Relaxed surfaces of ZnIn7Rh2Pd6 (Fd-3m)

Miller indices refer to the conventional cell with roughly a = 12.8 Å. A slab's termination, or an adsorbate's site, needn't be the most stable one. Unless it was free, the lattice is the bulk crystal's, which may come from another functional.

A (110) slab (28 In, 24 Pd, 8 Rh and 4 Zn atoms), relaxed in RPBE with the first 32 atoms held:
64
Lattice="9.316 0 0 0 13.1749 0 0 0 21.3849" pbc="T T F"
Zn 0 0 9.557
In 4.658 0.054 9.557
Rh 2.329 1.647 9.557
Rh 6.987 1.647 9.557
In 0 3.24 9.557
Zn 4.658 3.294 9.557
Pd 2.387 4.9 9.557
Pd 6.929 4.9 9.557
In 4.658 6.533 9.557
In 0 6.587 9.557
Pd 2.329 8.234 9.557
Pd 6.987 8.234 9.557
In 0 9.935 9.557
In 4.658 9.881 9.557
Pd 2.271 11.569 9.557
Pd 7.045 11.569 9.557
In 2.291 0 11.848
In 7.025 0 11.848
Pd 0 1.606 11.828
Pd 4.658 1.688 11.828
In 2.367 3.294 11.848
In 6.949 3.294 11.848
Pd 0 4.941 11.886
Rh 4.658 4.941 11.886
In 2.367 6.587 11.924
In 6.949 6.587 11.924
Pd 4.658 8.193 11.944
Pd 0 8.275 11.944
In 2.291 9.881 11.924
In 7.025 9.881 11.924
Rh 0 11.528 11.886
Pd 4.658 11.528 11.886
In 2.396 6.541 7.02
In 6.92 6.541 7.02
In 2.262 9.927 7.02
In 7.054 9.927 7.02
In 2.29 0.009 7.094
In 7.026 0.009 7.094
In 2.368 3.285 7.094
In 6.948 3.285 7.094
Pd 0 4.915 7.347
Pd 0 8.183 7.321
Pd 4.658 8.285 7.321
Pd 4.658 11.553 7.347
Pd 0 1.607 7.391
Pd 4.658 1.686 7.391
Rh 4.658 4.857 7.442
Rh 0 11.611 7.442
Rh 2.329 8.234 14.049
Rh 6.987 8.234 14.049
Pd 2.329 1.647 14.108
Pd 6.987 1.647 14.108
Pd 2.337 4.929 14.112
Pd 6.979 4.929 14.112
Zn 4.658 6.616 14.119
Zn 0 9.852 14.119
Pd 2.321 11.539 14.112
Pd 6.995 11.539 14.112
In 0 3.323 14.448
In 4.658 3.346 14.374
In 0 13.123 14.374
In 4.658 13.145 14.448
In 0 6.718 14.505
In 4.658 9.751 14.505

A (110) slab (28 In, 24 Pd, 8 Rh and 4 Zn atoms), relaxed in RPBE with the first 32 atoms held:
64
Lattice="9.316 0 0 0 13.1749 0 0 0 21.3849" pbc="T T F"
In 2.29 0.009 5.844
In 7.026 0.009 5.844
In 2.368 3.285 5.844
In 6.948 3.285 5.844
In 2.396 6.541 5.77
In 6.92 6.541 5.77
In 2.262 9.927 5.77
In 7.054 9.927 5.77
Pd 0 1.607 6.141
Pd 4.658 1.686 6.141
Pd 0 4.915 6.097
Pd 0 8.183 6.071
Pd 4.658 8.285 6.071
Pd 4.658 11.553 6.097
Rh 4.658 4.857 6.192
Rh 0 11.611 6.192
Zn 0 0 8.307
In 4.658 0.054 8.307
Rh 2.329 1.647 8.307
Rh 6.987 1.647 8.307
In 0 3.24 8.307
Zn 4.658 3.294 8.307
Pd 2.387 4.9 8.307
Pd 6.929 4.9 8.307
In 4.658 6.533 8.307
In 0 6.587 8.307
Pd 2.329 8.234 8.307
Pd 6.987 8.234 8.307
In 0 9.935 8.307
In 4.658 9.881 8.307
Pd 2.271 11.569 8.307
Pd 7.045 11.569 8.307
Pd 0 1.617 10.53
Pd 4.658 1.676 10.53
In 2.288 0.019 10.601
In 7.028 0.019 10.601
In 2.37 3.275 10.601
In 6.946 3.275 10.601
Pd 0 4.902 10.565
Rh 4.658 4.909 10.585
In 2.349 6.561 10.643
In 6.967 6.561 10.643
Pd 0 8.227 10.563
Pd 4.658 8.241 10.563
In 2.309 9.907 10.643
In 7.007 9.907 10.643
Rh 0 11.56 10.585
Pd 4.658 11.567 10.565
Rh 2.329 8.234 12.738
Rh 6.987 8.234 12.738
Pd 2.336 4.933 12.845
Pd 6.98 4.933 12.845
Zn 4.658 6.641 12.783
Zn 0 9.828 12.783
Pd 2.322 11.536 12.845
Pd 6.994 11.536 12.845
Pd 2.329 1.647 12.873
Pd 6.987 1.647 12.873
In 4.658 3.348 13.113
In 0 13.12 13.113
In 0 3.328 13.189
In 0 6.72 13.216
In 4.658 9.748 13.216
In 4.658 13.14 13.189

A (110) slab (28 In, 24 Pd, 8 Rh and 4 Zn atoms), relaxed in RPBE with the first 32 atoms held:
64
Lattice="9.316 0 0 0 13.1749 0 0 0 21.3849" pbc="T T F"
In 0 6.718 5.63
In 4.658 9.751 5.63
In 0 3.323 5.687
In 4.658 13.145 5.687
In 4.658 3.346 5.761
In 0 13.123 5.761
Pd 2.329 1.647 6.027
Pd 6.987 1.647 6.027
Pd 2.337 4.929 6.023
Pd 6.979 4.929 6.023
Zn 4.658 6.616 6.015
Zn 0 9.852 6.015
Pd 2.321 11.539 6.023
Pd 6.995 11.539 6.023
Rh 2.329 8.234 6.085
Rh 6.987 8.234 6.085
Pd 0 4.941 8.249
Rh 4.658 4.941 8.249
In 2.367 6.587 8.211
In 6.949 6.587 8.211
Pd 4.658 8.193 8.191
Pd 0 8.275 8.191
In 2.291 9.881 8.211
In 7.025 9.881 8.211
Rh 0 11.528 8.249
Pd 4.658 11.528 8.249
In 2.291 0 8.287
In 7.025 0 8.287
Pd 0 1.606 8.307
Pd 4.658 1.688 8.307
In 2.367 3.294 8.287
In 6.949 3.294 8.287
Zn 0 0.01 10.528
Rh 2.329 1.647 10.514
Rh 6.987 1.647 10.514
Zn 4.658 3.283 10.528
Pd 2.367 4.9 10.525
Pd 6.949 4.9 10.525
Pd 2.329 8.234 10.521
Pd 6.987 8.234 10.521
Pd 2.291 11.568 10.525
Pd 7.025 11.568 10.525
In 4.658 0.046 10.567
In 0 3.248 10.567
In 0 6.569 10.567
In 4.658 6.551 10.567
In 0 9.918 10.567
In 4.658 9.9 10.567
Pd 0 1.601 12.713
Pd 4.658 1.693 12.713
Rh 4.658 4.844 12.651
Rh 0 11.624 12.651
Pd 0 4.911 12.786
Pd 0 8.173 12.798
Pd 4.658 8.295 12.798
Pd 4.658 11.557 12.786
In 2.291 0.012 13.004
In 7.025 0.012 13.004
In 2.367 3.282 13.004
In 6.949 3.282 13.004
In 2.4 6.54 13.084
In 6.916 6.54 13.084
In 2.258 9.928 13.084
In 7.059 9.928 13.084

A (110) slab with H added as an adsorbate (1 H, 28 In, 24 Pd, 8 Rh and 4 Zn atoms), relaxed in RPBE with the first 32 atoms held:
65
Lattice="9.316 0 0 0 13.1749 0 0 0 21.3849" pbc="T T F"
In 2.29 0.009 5.844
In 7.026 0.009 5.844
In 2.368 3.285 5.844
In 6.948 3.285 5.844
In 2.396 6.541 5.77
In 6.92 6.541 5.77
In 2.262 9.927 5.77
In 7.054 9.927 5.77
Pd 0 1.607 6.141
Pd 4.658 1.686 6.141
Pd 0 4.915 6.097
Pd 0 8.183 6.071
Pd 4.658 8.285 6.071
Pd 4.658 11.553 6.097
Rh 4.658 4.857 6.192
Rh 0 11.611 6.192
Zn 0 0 8.307
In 4.658 0.054 8.307
Rh 2.329 1.647 8.307
Rh 6.987 1.647 8.307
In 0 3.24 8.307
Zn 4.658 3.294 8.307
Pd 2.387 4.9 8.307
Pd 6.929 4.9 8.307
In 4.658 6.533 8.307
In 0 6.587 8.307
Pd 2.329 8.234 8.307
Pd 6.987 8.234 8.307
In 0 9.935 8.307
In 4.658 9.881 8.307
Pd 2.271 11.569 8.307
Pd 7.045 11.569 8.307
Pd 9.291 1.606 10.52
Pd 4.649 1.685 10.518
In 2.283 0.028 10.608
In 7.006 0 10.629
In 2.353 3.274 10.602
In 6.935 3.273 10.617
Rh 4.652 4.909 10.585
Pd 9.285 4.892 10.559
In 2.325 6.549 10.627
Pd 4.657 8.229 10.573
Pd 9.295 8.241 10.562
In 2.298 9.904 10.632
In 6.999 9.922 10.613
Pd 4.649 11.562 10.578
Rh 9.314 11.569 10.576
In 6.961 6.59 10.67
Rh 2.268 8.209 12.727
Pd 2.292 4.931 12.843
Zn 4.593 6.631 12.781
Rh 6.919 8.389 12.812
Zn 0.055 9.82 12.787
Pd 2.269 11.532 12.848
Pd 6.95 1.613 12.893
Pd 2.287 1.663 12.884
Pd 6.937 4.97 12.85
Pd 6.909 11.436 12.92
In 4.627 3.347 13.1
In 9.265 13.109 13.095
In 9.266 3.327 13.18
In 9.252 6.727 13.21
In 4.525 9.747 13.218
In 4.606 13.153 13.186
H 7.492 9.783 13.679

A (110) slab with H added as an adsorbate (1 H, 28 In, 24 Pd, 8 Rh and 4 Zn atoms), relaxed in RPBE with the first 32 atoms held:
65
Lattice="9.316 0 0 0 13.1749 0 0 0 21.3849" pbc="T T F"
In 0 6.718 5.63
In 4.658 9.751 5.63
In 0 3.323 5.687
In 4.658 13.145 5.687
In 4.658 3.346 5.761
In 0 13.123 5.761
Pd 2.329 1.647 6.027
Pd 6.987 1.647 6.027
Pd 2.337 4.929 6.023
Pd 6.979 4.929 6.023
Zn 4.658 6.616 6.015
Zn 0 9.852 6.015
Pd 2.321 11.539 6.023
Pd 6.995 11.539 6.023
Rh 2.329 8.234 6.085
Rh 6.987 8.234 6.085
Pd 0 4.941 8.249
Rh 4.658 4.941 8.249
In 2.367 6.587 8.211
In 6.949 6.587 8.211
Pd 4.658 8.193 8.191
Pd 0 8.275 8.191
In 2.291 9.881 8.211
In 7.025 9.881 8.211
Rh 0 11.528 8.249
Pd 4.658 11.528 8.249
In 2.291 0 8.287
In 7.025 0 8.287
Pd 0 1.606 8.307
Pd 4.658 1.688 8.307
In 2.367 3.294 8.287
In 6.949 3.294 8.287
Zn 0 0.047 10.524
Rh 2.327 1.645 10.53
Rh 6.989 1.645 10.53
Zn 4.658 3.282 10.527
Pd 2.373 4.896 10.519
Pd 6.943 4.896 10.519
Pd 2.328 8.226 10.536
Pd 6.988 8.226 10.536
Pd 2.243 11.574 10.522
Pd 7.073 11.574 10.522
In 4.658 0.04 10.551
In 0 3.256 10.562
In 4.658 6.549 10.573
In 0 6.555 10.568
In 0 9.895 10.586
In 4.658 9.899 10.559
Pd 0 1.639 12.718
Pd 4.658 1.676 12.711
Rh 4.658 4.839 12.652
Pd 0 4.896 12.797
Pd 0 8.128 12.795
Pd 4.658 8.308 12.797
Pd 4.658 11.56 12.765
Rh 0 11.662 12.758
In 2.3 0.012 12.983
In 7.016 0.012 12.983
In 2.376 3.292 13.013
In 6.94 3.292 13.013
In 2.407 6.529 13.092
In 6.909 6.529 13.092
In 2.254 9.923 13.072
In 7.062 9.923 13.072
H 0 11.791 14.342

A (110) slab with H added as an adsorbate (1 H, 28 In, 24 Pd, 8 Rh and 4 Zn atoms), relaxed in RPBE with the first 32 atoms held:
65
Lattice="9.316 0 0 0 13.1749 0 0 0 21.3849" pbc="T T F"
In 0 6.718 5.63
In 4.658 9.751 5.63
In 0 3.323 5.687
In 4.658 13.145 5.687
In 4.658 3.346 5.761
In 0 13.123 5.761
Pd 2.329 1.647 6.027
Pd 6.987 1.647 6.027
Pd 2.337 4.929 6.023
Pd 6.979 4.929 6.023
Zn 4.658 6.616 6.015
Zn 0 9.852 6.015
Pd 2.321 11.539 6.023
Pd 6.995 11.539 6.023
Rh 2.329 8.234 6.085
Rh 6.987 8.234 6.085
Pd 0 4.941 8.249
Rh 4.658 4.941 8.249
In 2.367 6.587 8.211
In 6.949 6.587 8.211
Pd 4.658 8.193 8.191
Pd 0 8.275 8.191
In 2.291 9.881 8.211
In 7.025 9.881 8.211
Rh 0 11.528 8.249
Pd 4.658 11.528 8.249
In 2.291 0 8.287
In 7.025 0 8.287
Pd 0 1.606 8.307
Pd 4.658 1.688 8.307
In 2.367 3.294 8.287
In 6.949 3.294 8.287
Zn 0.001 0.032 10.517
In 4.659 0.032 10.541
Rh 2.342 1.648 10.523
Rh 6.977 1.647 10.524
Zn 4.659 3.301 10.52
Pd 2.362 4.897 10.522
Pd 6.955 4.898 10.521
Pd 2.314 8.226 10.528
Pd 7.004 8.224 10.528
Pd 2.276 11.564 10.517
Pd 7.042 11.565 10.518
In 0.001 3.222 10.585
In 4.658 6.548 10.562
In 0.001 6.555 10.578
In 0 9.936 10.606
In 4.659 9.879 10.554
Pd 4.659 1.71 12.689
Rh 4.659 4.866 12.656
Rh 0 11.79 12.727
Pd 0.001 1.579 12.783
Pd 0.002 4.869 12.797
Pd 0.002 8.164 12.797
Pd 4.66 8.281 12.788
Pd 4.658 11.498 12.773
In 2.386 0.015 12.937
In 6.932 0.015 12.94
In 2.376 3.3 13.021
In 6.942 3.301 13.02
In 2.395 6.539 13.081
In 6.924 6.539 13.082
In 2.239 9.928 13.089
In 7.08 9.928 13.089
H 0.019 13.118 13.817
